Relaxed structures from a DFT study of C on Si's site near the interface of SiO2 on 4H-SiC(1-100)

They can include metastable forms and reference structures, such as a clean host or a free molecule. Learned potentials proposed many of the starting structures, and made any amorphous part.

A periodic cell (C81H4O69Si111), relaxed in r2SCAN:
265
Lattice="12.3112 0 0 0 10.0772 0 -0.1149 0.7693 25.09" pbc="T T T"
Si 7.631 5.17 0.189
Si 4.538 5.279 0.179
C 7.769 7.075 0.215
C 1.5 7.184 0.245
C 4.617 7.194 0.161
H 3.05 10.034 0.189
Si 1.489 5.294 0.32
Si 10.758 5.147 0.356
C 10.751 7.039 0.379
Si 3.037 2.785 1.129
C 9.161 4.545 1.135
C 6.085 4.579 1.061
Si 3.067 7.765 1.138
Si 6.172 7.775 1.068
Si -0.006 2.653 1.168
Si 6.106 2.695 1.152
Si 9.194 2.7 1.237
C -0.002 4.539 1.181
C 3.045 4.679 1.192
Si 9.223 7.761 1.209
Si 12.291 7.763 1.191
C 3.055 9.633 1.212
C 12.245 9.641 1.204
C 6.177 9.658 1.181
C 9.202 9.656 1.194
Si 4.601 0.207 2.043
C 1.539 2.09 2.04
C 4.56 2.105 2.017
Si 1.51 0.197 2.054
Si 7.677 0.193 2.11
Si 10.733 0.189 2.109
C 7.644 2.09 2.082
C 10.753 2.084 2.083
Si 6.12 5.221 2.887
Si 9.19 5.215 2.925
C 3.064 7.141 2.928
C 6.158 7.121 2.87
Si 12.292 5.203 2.956
Si 3.056 5.253 2.956
C 9.217 7.112 2.96
C 12.296 7.105 2.951
Si 1.523 2.709 3.825
Si 4.58 2.713 3.811
Si 7.662 2.709 3.843
Si 10.751 2.706 3.845
C 1.521 4.598 3.85
C 4.594 4.604 3.818
C 7.655 4.598 3.814
C 10.737 4.593 3.825
Si 1.523 7.749 3.834
Si 7.676 7.739 3.828
Si 10.758 7.734 3.847
Si 4.611 7.756 3.8
C 1.51 9.637 3.835
C 4.6 9.644 3.83
C 7.683 9.628 3.872
C 10.746 9.623 3.867
Si -0.021 0.186 4.734
Si 3.048 0.188 4.726
Si 6.134 0.19 4.728
C -0.02 2.083 4.719
C 3.052 2.084 4.713
C 6.121 2.084 4.704
C 9.211 2.083 4.731
Si 9.223 0.185 4.762
Si 1.513 5.228 5.625
Si 4.595 5.231 5.598
Si 7.669 5.23 5.601
Si 10.745 5.227 5.606
C 1.519 7.122 5.617
C 4.603 7.129 5.59
C 7.68 7.123 5.608
C 10.755 7.117 5.619
Si -0.027 2.71 6.492
Si 3.048 2.707 6.484
Si 6.132 2.707 6.473
Si 9.219 2.708 6.505
C 3.057 4.6 6.51
C 6.128 4.596 6.478
C 9.215 4.599 6.498
C 12.276 4.597 6.505
Si -0.023 7.739 6.513
Si 3.059 7.745 6.502
Si 6.142 7.749 6.489
Si 9.224 7.747 6.511
C -0.022 9.626 6.504
C 3.035 9.633 6.521
C 6.139 9.636 6.502
C 9.241 9.634 6.546
C 4.594 2.08 7.339
C 1.501 2.079 7.362
C 7.673 2.082 7.366
C 10.761 2.088 7.401
Si 1.477 10.269 7.419
Si 4.59 10.262 7.373
Si 7.686 10.266 7.391
Si 10.797 10.274 7.44
Si 6.13 5.228 8.247
Si 3.045 5.218 8.302
Si 9.231 5.225 8.284
Si 12.269 5.211 8.295
C -0.03 7.107 8.297
C 3.048 7.132 8.293
C 6.152 7.122 8.26
C 9.24 7.137 8.293
Si 1.48 2.641 9.143
Si 4.599 2.705 9.091
Si 7.674 2.708 9.134
C 7.667 4.599 9.11
C 4.579 9.617 9.137
Si 10.773 2.66 9.201
C 1.48 4.55 9.169
C 4.612 4.596 9.178
C 10.749 4.57 9.229
Si 4.622 7.734 9.156
Si 7.691 7.75 9.167
Si 1.488 7.77 9.178
Si 10.772 7.775 9.21
C 7.713 9.634 9.16
C 1.35 9.69 9.256
C 10.928 9.7 9.275
C 3.062 2.044 9.924
C 6.118 2.071 9.969
C 9.202 2.077 10.035
Si 3.022 10.232 10.03
Si 6.136 10.264 10.009
C -0.007 1.896 10.105
C -0.017 10.251 10.076
Si 9.271 10.278 10.067
Si 1.487 5.221 10.922
Si 7.655 5.234 10.859
C 1.529 7.113 10.932
C 4.672 7.111 10.94
Si 4.656 5.219 10.993
Si 10.73 5.244 11.023
C 7.688 7.131 10.95
C 10.719 7.138 10.996
Si 3.044 2.701 11.618
Si 6.076 2.675 11.723
C -0.011 9.686 11.662
Si 9.217 2.687 11.804
C 3.041 4.586 11.752
C 9.13 4.561 11.786
Si 3.116 7.693 11.78
Si -0.019 7.783 11.761
Si 6.18 7.799 11.842
C 3.085 9.562 11.796
C 6.145 9.673 11.775
C 9.226 9.684 11.839
Si -0.006 2.704 11.919
C 6.215 4.548 11.871
C -0.038 4.624 11.92
Si 9.186 7.809 11.885
C 4.522 2.088 12.595
C 7.613 2.114 12.639
Si 1.556 10.223 12.618
C 1.623 2.042 12.65
C 10.739 2.079 12.716
Si 4.595 10.275 12.66
Si 7.66 10.326 12.681
Si 10.787 10.289 12.713
O 8.707 4.939 13.161
O 3.29 6.924 13.235
O -0.049 7.132 13.275
Si 7.164 4.443 13.537
Si 2.993 5.334 13.456
O 6.386 7.492 13.472
O 8.979 7.557 13.517
Si 0.085 5.527 13.597
H 10.678 2.442 13.751
O 7.317 2.829 13.896
O 2.131 2.495 13.959
Si 3.773 2.77 14.129
O 1.623 9.659 14.141
H 4.618 9.82 14.066
O 1.56 5.253 14.189
O 7.624 9.718 14.196
O 4.005 4.399 14.329
Si 7.661 8.087 14.343
O 10.911 9.771 14.269
O 11.381 5.136 14.79
O 6.666 5.115 14.884
O 4.227 2.085 15.492
Si 1.74 8.996 15.614
O 2.782 7.747 15.716
Si 11.198 9.418 15.833
O 7.644 7.814 15.937
O 0.23 8.509 15.971
O 11.01 3.132 16.44
Si 11.329 4.717 16.353
Si 6.104 5.177 16.396
O 5.063 6.421 16.429
O 9.94 8.726 16.546
O 11.524 0.656 16.697
O 2.283 10.129 16.658
Si 3.975 7.536 16.809
Si 4.194 2.854 16.918
O 5.484 3.801 16.98
O 2.949 3.877 17.065
O 0.443 4.958 17.128
O 10.108 5.483 17.065
O 4.607 9.039 17.071
Si 8.512 8.379 17.227
O 7.396 5.317 17.309
Si 11.696 2.049 17.429
O 0.931 2.447 17.689
Si 3.559 10.164 17.676
Si 1.53 3.95 17.817
O 4.143 1.583 17.929
Si 8.8 5.567 18.015
O 7.778 9.663 17.95
O 3.252 7.104 18.2
O 8.706 7.181 18.34
O 11.034 2.111 18.897
O 8.909 4.391 19.148
O 3.124 9.598 19.135
O 1.821 4.354 19.355
Si 3.316 8.03 19.533
Si 8.019 10.222 19.491
O 9.589 9.797 19.618
O 7.896 1.806 19.772
O 4.802 7.825 20.132
Si 8.57 3.269 20.306
O 11.686 8.16 20.356
Si 11.29 2.16 20.5
O 2.08 7.613 20.461
O 7.012 9.333 20.462
Si 10.67 9.383 20.745
Si 1.215 4.345 20.855
O 11.541 0.648 21.036
O 0.215 3.08 20.971
O 9.922 2.805 21.074
O 0.392 5.738 21.056
Si 0.61 7.347 21.07
Si 6.102 8.087 21.055
O 6.921 6.688 21.226
O 7.793 4.197 21.429
O 2.437 4.149 21.939
O 9.674 9.001 21.953
Si 7.796 5.666 22.154
O 9.234 6.449 22.342
O 5.491 8.353 22.524
O 0.626 7.897 22.578
Si 9.374 7.909 23.073
O 2.941 8.968 23.122
Si 2.745 4.509 23.489
Si 4.48 8.931 23.62
O 7.312 5.484 23.709
Si 1.41 8.792 23.651
O 0.772 10.305 23.693
O 4.097 5.421 23.757
O 4.971 10.496 23.757
O 7.65 0.901 23.875
O 10.499 0.872 23.903
O 1.462 5.423 23.91
O 8 8.254 23.914
H 10.697 5.5 24.035
O 10.654 8.131 24.051
Si 11.989 1.039 24.575
Si 6.176 1.119 24.574
Si 9.075 1.208 24.615
O 2.864 3.264 24.57
O -0.086 2.659 24.776
O 5.966 2.729 24.762
O 9.085 2.83 24.825

A periodic cell (C81H4O69Si111, charge +1, net moment 1 μB), relaxed in r2SCAN:
265
Lattice="12.3112 0 0 0 10.0772 0 -0.1149 0.7693 25.09" pbc="T T T"
Si 7.623 5.167 0.182
Si 4.528 5.277 0.172
C 7.76 7.073 0.209
C 1.49 7.181 0.24
C 4.605 7.191 0.155
H 3.036 10.032 0.184
Si 10.75 5.144 0.35
Si 1.48 5.291 0.313
C 10.742 7.036 0.376
Si 6.096 2.694 1.143
Si 3.028 2.784 1.124
C 9.153 4.542 1.132
C 6.076 4.577 1.056
Si 3.056 7.762 1.129
Si 6.16 7.773 1.056
Si 9.185 2.698 1.23
Si 12.296 2.651 1.162
C 12.301 4.536 1.179
C 3.035 4.676 1.189
Si 9.213 7.758 1.201
Si 12.283 7.76 1.184
C 3.042 9.63 1.207
C 12.235 9.638 1.199
C 6.161 9.656 1.17
C 9.191 9.653 1.188
Si 1.498 0.196 2.046
Si 4.587 0.205 2.033
C 1.529 2.088 2.039
C 4.55 2.103 2.015
Si 7.661 0.19 2.091
Si 10.724 0.186 2.098
C 7.633 2.086 2.076
C 10.744 2.08 2.079
Si 6.109 5.218 2.877
Si 9.18 5.211 2.916
Si 12.284 5.201 2.949
Si 3.046 5.252 2.949
C 3.052 7.14 2.925
C 6.143 7.118 2.862
C 12.286 7.102 2.949
C 9.206 7.108 2.956
Si 1.514 2.709 3.82
Si 4.571 2.712 3.804
Si 7.651 2.705 3.832
Si 10.742 2.702 3.837
C 1.512 4.598 3.85
C 4.584 4.603 3.816
C 7.645 4.593 3.808
C 10.728 4.59 3.823
Si 1.512 7.747 3.826
Si 7.66 7.733 3.813
Si 10.747 7.73 3.838
Si 4.597 7.754 3.791
C 1.498 9.636 3.834
C 4.582 9.643 3.827
C 7.659 9.622 3.851
C 10.736 9.619 3.863
Si 3.032 0.189 4.723
Si 6.117 0.187 4.714
Si 9.196 0.177 4.725
Si 12.281 0.185 4.726
C 3.043 2.085 4.714
C 6.111 2.081 4.702
C 9.201 2.074 4.725
C 12.283 2.082 4.721
Si 1.506 5.229 5.619
Si 4.587 5.232 5.59
Si 7.657 5.221 5.589
Si 10.737 5.221 5.599
C 1.508 7.122 5.617
C 4.586 7.13 5.589
C 7.66 7.113 5.596
C 10.745 7.112 5.618
Si 3.048 2.715 6.477
Si 6.124 2.704 6.465
Si 9.207 2.697 6.495
Si 12.277 2.713 6.485
C 3.05 4.606 6.513
C 6.12 4.591 6.476
C 9.207 4.582 6.489
C 12.269 4.597 6.508
Si 3.044 7.749 6.498
Si 6.126 7.744 6.479
Si 9.201 7.728 6.49
Si 12.279 7.736 6.508
C 3.011 9.639 6.535
C 6.115 9.632 6.493
C 9.19 9.619 6.495
C 12.278 9.625 6.515
C 4.588 2.082 7.343
C 1.498 2.095 7.367
C 7.665 2.074 7.365
C 10.76 2.07 7.404
Si 1.461 10.298 7.426
Si 4.575 10.265 7.368
Si 7.658 10.258 7.373
Si 10.739 10.257 7.366
Si 6.126 5.223 8.24
Si 3.047 5.228 8.3
Si 9.216 5.186 8.271
Si 12.271 5.207 8.293
C -0.037 7.112 8.304
C 3.032 7.147 8.299
C 6.136 7.116 8.254
C 9.201 7.082 8.269
Si 1.517 2.671 9.134
Si 4.61 2.715 9.09
Si 7.671 2.701 9.129
C 7.66 4.584 9.113
C 4.569 9.616 9.137
C 7.654 9.622 9.147
C 10.578 9.553 9.067
Si 10.775 2.627 9.199
C 10.761 4.544 9.237
C 1.485 4.561 9.178
C 4.611 4.603 9.181
Si 4.615 7.73 9.157
Si 7.672 7.734 9.158
Si 10.72 7.712 9.179
Si 1.48 7.771 9.199
C 1.337 9.736 9.318
C 3.079 2.055 9.943
C 6.12 2.069 9.975
C 9.21 2.062 10.04
Si 6.118 10.265 10.014
Si 3.077 10.256 10.062
Si 9.192 10.264 10.056
C 0.089 1.864 10.172
C 0.346 0.334 10.296
Si 1.501 5.227 10.934
Si 7.659 5.234 10.858
C 1.548 7.118 10.941
C 4.681 7.117 10.942
C 7.695 7.131 10.946
Si 4.665 5.224 10.997
Si 10.738 5.243 11.03
C 10.729 7.146 10.988
Si 3.063 2.717 11.641
C 0.05 9.73 11.649
Si 6.086 2.681 11.729
Si 0.005 7.79 11.741
Si 9.22 2.694 11.805
C 3.051 4.597 11.765
C 9.136 4.566 11.787
Si 3.137 7.697 11.793
Si 6.192 7.8 11.847
C 3.106 9.572 11.816
C 6.157 9.676 11.78
C 9.244 9.686 11.83
C -0.026 4.642 11.935
C 6.223 4.551 11.874
Si 9.193 7.808 11.884
Si 0.009 2.738 11.98
C 4.537 2.095 12.612
C 7.623 2.117 12.643
C 1.647 2.056 12.694
C 10.743 2.099 12.732
Si 1.619 10.245 12.69
Si 4.625 10.283 12.686
Si 7.676 10.329 12.687
Si 10.798 10.318 12.711
O 8.716 4.938 13.16
O 3.308 6.937 13.247
O -0.037 7.166 13.263
Si 7.172 4.448 13.546
Si 3.008 5.348 13.473
O 6.399 7.495 13.472
O 8.99 7.556 13.512
Si 0.093 5.563 13.613
H 10.657 2.452 13.769
O 7.327 2.831 13.896
O 2.156 2.511 13.992
H 4.639 9.823 14.09
Si 3.802 2.784 14.157
O 1.57 5.277 14.193
O 1.657 9.661 14.186
O 7.643 9.718 14.196
O 10.947 9.754 14.239
O 4.021 4.414 14.34
Si 7.674 8.086 14.35
O 11.388 5.175 14.798
O 6.664 5.116 14.886
O 4.267 2.092 15.508
O 2.797 7.74 15.737
Si 1.755 8.985 15.664
Si 11.21 9.423 15.825
O 7.656 7.815 15.938
O 0.235 8.505 15.977
O 11.027 3.155 16.431
Si 11.352 4.74 16.364
Si 6.125 5.18 16.412
O 5.082 6.422 16.447
O 9.939 8.751 16.528
O 11.545 0.683 16.644
O 2.292 10.12 16.7
Si 3.993 7.533 16.835
Si 4.223 2.854 16.944
O 5.511 3.804 17.002
O 2.974 3.874 17.067
O 0.477 4.971 17.114
O 10.144 5.507 17.088
O 4.62 9.037 17.089
Si 8.52 8.391 17.231
O 7.436 5.321 17.291
Si 11.709 2.06 17.414
O 0.943 2.457 17.676
Si 3.578 10.16 17.71
Si 1.551 3.955 17.816
O 4.163 1.58 17.947
O 7.779 9.671 17.945
Si 8.824 5.578 18.025
O 3.257 7.102 18.216
O 8.72 7.194 18.34
O 11.042 2.092 18.878
O 8.921 4.398 19.15
O 3.145 9.594 19.166
O 1.836 4.358 19.352
Si 8.019 10.225 19.49
Si 3.321 8.021 19.555
O 9.588 9.792 19.612
O 7.898 1.809 19.768
O 4.808 7.805 20.144
Si 8.578 3.268 20.304
O 11.681 8.148 20.347
Si 11.297 2.148 20.484
O 2.077 7.604 20.469
O 7.01 9.333 20.458
Si 10.669 9.375 20.738
Si 1.217 4.338 20.848
O 0.224 3.067 20.947
O 11.545 10.715 21.025
O 9.933 2.798 21.059
O 0.388 5.727 21.05
Si 0.602 7.336 21.068
Si 6.109 8.084 21.059
O 6.934 6.689 21.228
O 7.802 4.192 21.429
O 2.434 4.14 21.937
O 9.673 8.996 21.948
Si 7.802 5.66 22.153
O 9.239 6.442 22.351
O 5.496 8.352 22.528
O 0.611 7.888 22.576
Si 9.374 7.907 23.069
O 2.932 8.957 23.113
Si 2.739 4.502 23.484
Si 1.4 8.786 23.641
Si 4.47 8.928 23.61
O 7.308 5.477 23.706
O 0.765 10.3 23.688
O 4.952 10.496 23.749
O 4.089 5.415 23.755
O 7.638 0.899 23.87
O 10.489 0.87 23.896
O 1.454 5.416 23.907
O 7.999 8.254 23.912
H 10.693 5.493 24.031
O 10.651 8.133 24.051
Si 11.981 1.036 24.565
Si 6.161 1.118 24.561
Si 9.065 1.205 24.604
O 2.856 3.259 24.57
O -0.093 2.655 24.774
O 5.953 2.728 24.756
O 9.076 2.827 24.82

A periodic cell (C81H4O69Si111, charge +1, net moment 1 μB), relaxed in r2SCAN:
265
Lattice="12.3112 0 0 0 10.0772 0 -0.1149 0.7693 25.09" pbc="T T T"
Si 7.631 5.179 0.18
Si 4.54 5.295 0.164
C 7.768 7.083 0.199
C 1.502 7.199 0.232
C 4.616 7.207 0.15
H 3.054 10.045 0.167
Si 10.76 5.159 0.339
Si 1.492 5.309 0.302
C 10.75 7.051 0.365
Si 6.171 7.788 1.047
Si -0.006 2.669 1.144
Si 6.105 2.709 1.127
Si 3.039 2.801 1.111
C 6.084 4.593 1.052
C 9.163 4.557 1.122
Si 3.068 7.779 1.119
Si 9.193 2.714 1.212
C 0.001 4.553 1.166
C 3.046 4.693 1.178
Si 9.22 7.775 1.187
Si 12.291 7.777 1.169
C 3.056 9.647 1.191
C 6.176 9.672 1.159
C 9.2 9.67 1.17
C 12.244 9.656 1.183
Si 1.51 0.213 2.023
Si 4.603 0.222 2.016
C 1.538 2.105 2.019
C 4.562 2.119 1.998
Si 7.675 0.208 2.082
Si 10.731 0.204 2.077
C 7.642 2.104 2.059
C 10.752 2.098 2.06
Si 6.118 5.237 2.867
Si 9.187 5.23 2.903
Si 12.292 5.219 2.934
Si 3.056 5.269 2.936
C 6.155 7.136 2.855
C 9.213 7.126 2.943
C 12.293 7.12 2.934
C 3.064 7.157 2.913
Si 1.523 2.727 3.796
Si 4.582 2.731 3.784
Si 7.656 2.727 3.814
Si 10.747 2.723 3.815
C 1.52 4.615 3.832
C 4.593 4.621 3.803
C 7.652 4.614 3.797
C 10.735 4.609 3.806
Si 10.753 7.749 3.82
Si 1.522 7.764 3.808
Si 4.609 7.771 3.78
Si 7.671 7.754 3.807
C 7.677 9.643 3.849
C 10.741 9.639 3.841
C 1.51 9.653 3.809
C 4.602 9.66 3.809
Si 3.051 0.207 4.687
Si 6.132 0.209 4.707
Si 9.214 0.204 4.722
Si 12.287 0.203 4.686
C -0.023 2.098 4.692
C 3.054 2.101 4.686
C 6.12 2.101 4.686
C 9.205 2.1 4.704
Si 1.513 5.245 5.599
Si 7.662 5.249 5.577
Si 10.739 5.244 5.579
Si 4.595 5.25 5.576
C 1.516 7.139 5.598
C 4.599 7.147 5.579
C 7.674 7.141 5.594
C 10.75 7.133 5.598
Si 3.059 2.732 6.447
Si 6.129 2.727 6.448
Si -0.031 2.734 6.452
Si 9.201 2.732 6.468
C 3.056 4.622 6.491
C 6.125 4.615 6.462
C 9.209 4.621 6.477
C 12.272 4.614 6.482
Si -0.027 7.747 6.48
Si 3.054 7.756 6.483
Si 6.137 7.767 6.475
Si 9.218 7.758 6.488
C -0.027 9.642 6.471
C 3.042 9.646 6.49
C 9.227 9.648 6.515
C 6.137 9.655 6.489
Si 1.491 0.224 7.319
Si 10.775 0.229 7.341
C 1.507 2.097 7.317
C 4.592 2.099 7.319
C 7.669 2.101 7.348
C 10.747 2.106 7.357
Si 4.589 10.282 7.356
Si 7.681 10.286 7.375
Si 6.125 5.249 8.229
Si 3.044 5.24 8.281
Si 9.22 5.246 8.26
Si 12.263 5.22 8.266
C -0.037 7.113 8.269
C 6.145 7.145 8.25
C 3.028 7.159 8.289
C 9.243 7.163 8.281
Si 1.51 2.675 9.088
Si 4.602 2.725 9.068
Si 7.661 2.729 9.114
Si 10.732 2.691 9.147
C 1.476 4.565 9.143
C 7.662 4.618 9.094
C 4.558 9.636 9.125
C 4.606 4.616 9.161
C 10.742 4.585 9.202
Si 1.452 7.771 9.17
Si 4.61 7.751 9.15
Si 7.688 7.767 9.157
Si 10.788 7.776 9.192
C 1.293 9.732 9.211
C 7.726 9.655 9.15
C 10.972 9.741 9.236
C -0.019 0.335 9.604
C 3.06 2.067 9.901
C -0.014 1.845 9.95
C 6.111 2.087 9.955
C 9.195 2.104 10.018
Si 3.003 10.268 10.02
Si 6.131 10.28 9.993
Si 9.279 10.317 10.07
Si 7.646 5.245 10.846
Si 1.482 5.214 10.906
C 1.494 7.121 10.939
C 4.658 7.12 10.933
C 7.682 7.142 10.936
Si 4.648 5.228 10.98
Si 10.719 5.239 11.004
C 10.717 7.149 10.984
Si 3.042 2.705 11.603
Si 6.065 2.684 11.715
C 3.033 4.59 11.738
Si 9.206 2.695 11.795
C 9.12 4.568 11.777
Si 3.098 7.689 11.775
Si 6.172 7.805 11.833
C 3.054 9.562 11.781
C 6.136 9.679 11.751
C 9.234 9.696 11.842
Si -0.016 2.647 11.868
C -0.044 4.558 11.87
C 6.206 4.556 11.856
Si -0.048 7.697 11.866
Si 9.175 7.816 11.877
C -0.03 9.495 12.251
C 1.618 2.019 12.607
C 4.509 2.087 12.588
C 7.603 2.119 12.628
Si 4.588 10.274 12.64
C 10.734 2.066 12.69
Si 7.641 10.33 12.671
Si 1.601 10.205 12.75
Si 10.716 10.284 12.884
O 8.696 4.956 13.144
O 3.25 6.923 13.232
O 12.164 6.955 13.32
Si 7.152 4.457 13.528
Si 2.978 5.326 13.453
O 6.384 7.493 13.457
O 8.978 7.569 13.507
Si 0.059 5.368 13.61
H 10.736 2.522 13.693
O 2.087 2.546 13.901
O 7.31 2.84 13.879
H 4.624 9.799 14.036
Si 3.739 2.767 14.124
O 1.551 5.199 14.186
O 7.603 9.715 14.181
O 3.997 4.391 14.319
Si 7.654 8.085 14.344
O 1.857 9.78 14.289
O 10.707 9.912 14.478
O 11.36 4.902 14.771
O 6.645 5.13 14.866
O 4.124 2.046 15.488
Si 1.774 8.993 15.702
O 2.787 7.719 15.76
O 7.648 7.796 15.931
O 0.23 8.524 15.881
Si 11.167 9.39 15.955
Si 11.295 4.579 16.363
Si 6.092 5.139 16.388
O 10.992 2.993 16.484
O 5.065 6.391 16.467
O 9.967 8.585 16.635
O 2.251 10.051 16.839
O 11.512 0.524 16.945
Si 4.165 2.815 16.92
O 5.463 3.746 16.911
Si 3.982 7.51 16.854
O 10.08 5.38 17.043
O 2.935 3.849 17.104
O 0.408 4.869 17.116
O 4.618 9.012 17.11
O 7.391 5.222 17.294
Si 8.502 8.304 17.259
Si 11.697 1.981 17.533
O 0.94 2.38 17.72
Si 1.506 3.896 17.841
Si 3.588 10.126 17.769
O 4.163 1.557 17.944
Si 8.785 5.48 18.017
O 7.782 9.601 17.965
O 3.244 7.092 18.238
O 8.667 7.088 18.352
O 11.05 2.168 18.989
O 8.905 4.326 19.165
O 3.222 9.576 19.248
O 1.759 4.318 19.375
Si 8.029 10.184 19.499
Si 3.345 7.988 19.589
O 9.608 9.785 19.607
O 7.897 1.764 19.788
O 4.831 7.728 20.158
Si 8.564 3.221 20.338
O 11.702 8.15 20.343
O 2.094 7.579 20.498
O 7.023 9.297 20.468
Si 11.284 2.155 20.591
Si 10.681 9.366 20.739
Si 1.193 4.335 20.889
O 9.895 2.764 21.149
O 0.199 3.075 21.087
O 0.375 5.73 21.082
Si 0.609 7.335 21.08
Si 6.123 8.05 21.069
O 11.545 10.703 21.07
O 6.951 6.664 21.244
O 7.783 4.164 21.445
O 2.453 4.159 21.932
O 9.668 8.968 21.929
Si 7.81 5.633 22.165
O 9.249 6.415 22.364
O 5.503 8.343 22.529
O 0.61 7.908 22.581
Si 9.375 7.891 23.061
O 2.943 8.969 23.105
Si 2.757 4.521 23.477
Si 1.412 8.805 23.635
Si 4.481 8.937 23.603
O 4.107 5.433 23.747
O 7.312 5.466 23.716
O 0.783 10.321 23.681
O 4.968 10.504 23.736
O 7.649 0.91 23.852
O 10.501 0.884 23.881
O 1.47 5.434 23.897
O 7.999 8.252 23.898
H 10.707 5.504 24.023
O 10.65 8.143 24.04
Si 6.175 1.131 24.545
Si 11.991 1.054 24.55
Si 9.075 1.22 24.586
O 2.871 3.275 24.558
O 5.963 2.741 24.74
O -0.086 2.673 24.756
O 9.084 2.843 24.803
